Relaxed point defects in Sr5Pb3 (I4/mcm)

Each is one defect in a periodic cell, named by the atoms that it adds and removes. Nearby atoms may have rearranged, and its site needn't be the most stable one. Unless it was free, the lattice is the bulk crystal's, which may come from another functional.

Tl in place of one Pb atom (Pb17Sr30Tl), relaxed in r2SCAN:
48
Lattice="4.3493 4.3493 8.2735 -8.6986 8.6986 0 0 -26.0958 0" pbc="T T T"
Sr -0.002 -17.402 0.004
Pb -3.265 -16.313 -0.001
Sr -4.354 -13.05 0.004
Pb -1.088 -11.959 0
Sr -0.011 -8.688 -0.001
Pb -3.299 -7.648 0.005
Pb -7.61 -5.437 0
Sr -4.338 -4.36 -0.001
Pb -1.072 -3.257 0.004
Pb -5.433 -1.084 0.007
Pb -7.606 3.277 0.004
Sr -2.821 -18.929 2.332
Sr -5.881 -15.869 2.332
Sr -1.525 -14.573 2.33
Sr -7.186 -11.535 2.32
Sr -1.518 -5.867 2.33
Sr -7.175 -2.825 2.328
Sr -2.819 -1.523 2.322
Sr -5.872 1.53 2.322
Sr -1.53 2.819 2.335
Sr -7.164 5.884 2.335
Sr -2.794 -10.241 2.374
Sr -5.891 -7.144 2.374
Pb 0 -17.403 4.121
Pb -4.355 -13.048 4.121
Pb -0.008 -8.699 4.142
Pb -4.349 -4.357 4.142
Pb -0.001 -0.003 4.147
Pb -4.353 4.348 4.147
Sr 2.817 -18.929 5.923
Sr -2.823 -15.871 5.937
Sr 1.525 -14.573 5.947
Sr -1.526 -11.523 5.947
Sr 2.825 -10.223 5.943
Sr 1.56 -5.888 5.901
Sr -1.539 -2.79 5.901
Sr -2.82 1.529 5.949
Sr 1.529 2.818 5.944
Sr -1.532 5.878 5.944
Sr -2.833 -7.183 5.951
Sr 2.832 -1.518 5.959
Sr 0.003 -17.397 8.27
Pb 3.261 -16.322 8.269
Pb -1.081 -14.129 8.27
Sr -4.349 -13.044 8.27
Pb -3.274 -9.787 8.269
Tl -1.066 -5.416 8.271
Pb 1.083 5.432 8.269
